Relaxed crystal structures

CsOs2O6 (Fd-3m), relaxed in r2SCAN:
{"group": "Fd-3m", "origin": 2, "cell": {"a": 10.156}, "sites": [["Cs", "8a", 0.125, 0.125, 0.125], ["Os", "16d", 0.5, 0.5, 0.5], ["O", "48f", 0.4355, 0.125, 0.125]]}

CsW2O6 (Fd-3m), relaxed in r2SCAN:
{"group": "Fd-3m", "origin": 2, "cell": {"a": 10.332}, "sites": [["Cs", "8a", 0.125, 0.125, 0.125], ["W", "16d", 0.5, 0.5, 0.5], ["O", "48f", 0.4404, 0.125, 0.125]]}

CaTa2O6 (P4/mmm), relaxed in r2SCAN:
{"group": "P4/mmm", "cell": {"a": 3.911, "c": 7.893}, "sites": [["Ca", "1a", 0, 0, 0], ["Ta", "2h", 0.5, 0.5, 0.2574], ["O", "1c", 0.5, 0.5, 0], ["O", "1d", 0.5, 0.5, 0.5], ["O", "4i", 0, 0.5, 0.2264]]}

CaV2O6 (C2/m), relaxed in r2SCAN:
{"group": "C2/m", "cell": {"a": 10.113, "b": 3.636, "c": 7.132, "beta": 103.49}, "sites": [["Ca", "2a", 0, 0, 0], ["V", "4i", 0.2363, 0, 0.6712], ["O", "4i", 0.0902, 0, 0.7284], ["O", "4i", 0.3601, 0, 0.8739], ["O", "4i", 0.246, 0, 0.3964]]}

BeV2O6 (I4/mmm), relaxed in r2SCAN:
{"group": "I4/mmm", "cell": {"a": 9.501, "c": 9.042}, "sites": [["Be", "4d", 0, 0.5, 0.25], ["V", "8i", 0.2596, 0, 0], ["O", "8h", 0.1501, 0.1501, 0], ["O", "16n", 0, 0.3592, 0.1493]]}

BeAs2O6 (I-42m), relaxed in r2SCAN:
{"group": "I-42m", "cell": {"a": 8.462, "c": 8.581}, "sites": [["Be", "4d", 0, 0.5, 0.25], ["As", "8g", 0.2654, 0, 0.5], ["O", "8i", 0.1383, 0.1383, 0.4162], ["O", "16j", 0.4189, 0.1383, 0.1455]]}

GeSi2O6 (I-42m), relaxed in r2SCAN:
{"group": "I-42m", "cell": {"a": 8.795, "c": 8.838}, "sites": [["Ge", "4d", 0, 0.5, 0.25], ["Si", "8g", 0.2454, 0, 0.5], ["O", "8i", 0.1403, 0.1403, 0.4454], ["O", "16j", 0.4409, 0.1513, 0.1395]]}

GeSi2O6 (Cm), relaxed in r2SCAN:
{"group": "Cm", "cell": {"a": 8.766, "b": 12.453, "c": 7.639, "beta": 125.05}, "sites": [["Ge", "4b", 0.625, 0.1274, 0.25], ["Si", "4b", 0.3979, 0.8745, 0.7483], ["Si", "4b", 0.5137, 0.2618, 0.5049], ["O", "2a", 0.5595, 0, 0.2777], ["O", "2a", 0.3453, 0, 0.7088], ["O", "4b", 0.5674, 0.1479, 0.9945], ["O", "4b", 0.4638, 0.1627, 0.5994], ["O", "4b", 0.0081, 0.2789, 0.2998], ["O", "4b", 0.7171, 0.6929, 0.6893], ["O", "4b", 0.8645, 0.8584, 0.4293]]}
